Relaxed structures: Fm-3m CeO2(110) on P-43m Cu3VS4(110)

2 cells of CeO2(110) on 1 of Cu3VS4(110), with [001] along [001]; the film is strained by −1.5% and −1.5% in the plane and +1.5% along its normal. The learned potential PET-MAD placed the film on the substrate, for up to three pairs of terminations. DFT then relaxed up to 6 Å on each side of the interface, with the rest of the substrate held and the rest of the film rigid, and the same atoms of each slab alone.

The interface (20 Ce, 18 Cu, 40 O, 24 S and 6 V atoms), relaxed in r2SCAN+rVV10:
108
Lattice="5.3421 0 0 0 7.5549 0 0 0 56" pbc="T T F"
S 3.956 0.12 7.059
Cu 2.902 1.986 7.421
S 1.426 5.793 8.831
Cu 0 0.023 8.869
V 2.669 7.538 8.865
S 1.362 1.861 8.953
S 3.94 7.523 10.67
Cu 2.695 1.869 10.796
Cu 2.628 5.657 10.758
S 3.943 3.78 10.874
S 1.397 1.975 12.673
Cu 0 3.777 12.673
V 2.671 3.777 12.673
S 1.397 5.58 12.673
S 3.945 3.777 14.476
S 3.945 0 14.649
Cu 2.671 1.889 14.562
Cu 2.671 5.666 14.562
Cu 0 0 16.451
V 2.671 0 16.451
S 1.397 1.802 16.451
S 1.397 5.753 16.451
S 3.945 0 18.253
Cu 2.671 1.889 18.34
Cu 2.671 5.666 18.34
S 3.945 3.777 18.426
S 1.397 1.975 20.228
Cu 0 3.777 20.228
V 2.671 3.777 20.228
S 1.397 5.58 20.228
S 3.945 3.777 22.03
Cu 2.671 1.889 22.117
Cu 2.671 5.666 22.117
S 3.945 0 22.204
S 1.369 1.808 23.94
V 2.665 0.016 24.002
Cu 5.337 7.547 24.005
S 1.411 5.768 24.063
Cu 2.703 2.009 25.737
S 3.94 0.086 25.802
S 3.949 3.916 25.911
Cu 2.64 5.789 26.038
S 1.366 2.014 27.551
V 2.696 3.698 27.719
Cu 0.06 3.852 27.687
S 1.587 5.581 28.108
S 3.993 3.157 29.334
Cu 2.944 4.984 30.032
O 4.361 5.451 31.445
O 1.669 1.545 31.55
O 1.659 5.266 31.51
Ce 0.394 3.365 31.629
Ce 0.374 7.221 31.623
O 4.454 1.462 31.66
Ce 3.052 1.52 33.411
O 4.407 3.462 33.425
Ce 3.058 5.315 33.44
O 1.712 7.181 33.447
O 1.714 3.417 33.477
O 4.41 7.157 33.507
O 1.723 1.517 35.412
O 4.387 1.54 35.401
Ce 0.387 3.413 35.429
O 1.726 5.307 35.41
O 4.384 5.289 35.425
Ce 0.384 7.191 35.432
Ce 3.058 1.523 37.36
O 1.715 3.412 37.36
O 4.4 3.411 37.36
Ce 3.058 5.3 37.36
O 1.715 7.189 37.36
O 4.4 7.188 37.36
O 1.729 1.522 39.307
O 4.386 1.523 39.306
Ce 0.387 3.412 39.306
O 1.729 5.3 39.307
O 4.386 5.3 39.306
Ce 0.387 7.189 39.306
Ce 3.058 1.523 41.253
O 1.715 3.412 41.253
O 4.4 3.411 41.253
Ce 3.058 5.3 41.253
O 1.715 7.189 41.253
O 4.4 7.188 41.253
O 1.729 1.522 43.199
O 4.386 1.523 43.199
Ce 0.387 3.412 43.199
O 1.729 5.3 43.199
O 4.386 5.3 43.199
Ce 0.387 7.189 43.199
Ce 3.058 1.525 45.095
O 1.717 3.411 45.136
O 4.399 3.41 45.138
Ce 3.058 5.303 45.095
O 1.717 7.189 45.136
O 4.399 7.188 45.138
O 1.73 1.522 47.08
O 4.376 1.521 47.076
O 1.73 5.3 47.08
O 4.376 5.298 47.076
Ce 0.384 3.412 47.175
Ce 0.384 7.19 47.175
Ce 3.057 1.525 48.865
Ce 3.057 5.302 48.865
O 1.777 3.412 48.989
O 4.344 3.405 48.985
O 1.777 7.189 48.989
O 4.344 7.183 48.985

The strained slab of Fm-3m CeO2(110) alone (20 Ce and 40 O atoms), relaxed in r2SCAN+rVV10:
60
Lattice="5.3421 0 0 0 7.5549 0 0 0 30.72" pbc="T T F"
O 1.648 1.488 6.631
O 4.43 1.489 6.631
O 1.648 5.265 6.631
O 4.43 5.266 6.631
Ce 0.368 3.379 6.76
Ce 0.368 7.156 6.76
Ce 3.039 1.489 8.471
O 1.692 3.377 8.547
O 4.386 3.378 8.548
Ce 3.039 5.266 8.471
O 1.692 7.155 8.547
O 4.386 7.155 8.548
O 1.708 1.489 10.491
O 4.37 1.489 10.492
Ce 0.368 3.378 10.521
O 1.708 5.267 10.491
O 4.37 5.267 10.492
Ce 0.368 7.155 10.521
Ce 3.04 1.49 12.439
O 1.697 3.378 12.439
O 4.382 3.378 12.44
Ce 3.04 5.267 12.439
O 1.697 7.156 12.439
O 4.382 7.155 12.44
O 1.711 1.489 14.386
O 4.368 1.49 14.385
Ce 0.369 3.378 14.385
O 1.711 5.266 14.386
O 4.368 5.267 14.385
Ce 0.369 7.156 14.385
Ce 3.04 1.49 16.332
O 1.697 3.378 16.332
O 4.382 3.378 16.332
Ce 3.04 5.267 16.332
O 1.697 7.156 16.332
O 4.382 7.155 16.332
O 1.711 1.489 18.279
O 4.368 1.49 18.278
Ce 0.369 3.378 18.278
O 1.711 5.266 18.279
O 4.368 5.267 18.278
Ce 0.369 7.156 18.278
Ce 3.04 1.492 20.174
O 1.699 3.378 20.215
O 4.381 3.377 20.217
Ce 3.04 5.269 20.174
O 1.699 7.155 20.215
O 4.381 7.154 20.217
O 1.712 1.489 22.159
O 4.358 1.488 22.156
O 1.712 5.267 22.159
O 4.358 5.265 22.156
Ce 0.366 3.379 22.254
Ce 0.366 7.157 22.254
Ce 3.039 1.492 23.945
Ce 3.039 5.269 23.945
O 1.759 3.379 24.068
O 4.326 3.372 24.064
O 4.326 7.15 24.064
O 1.759 7.156 24.068
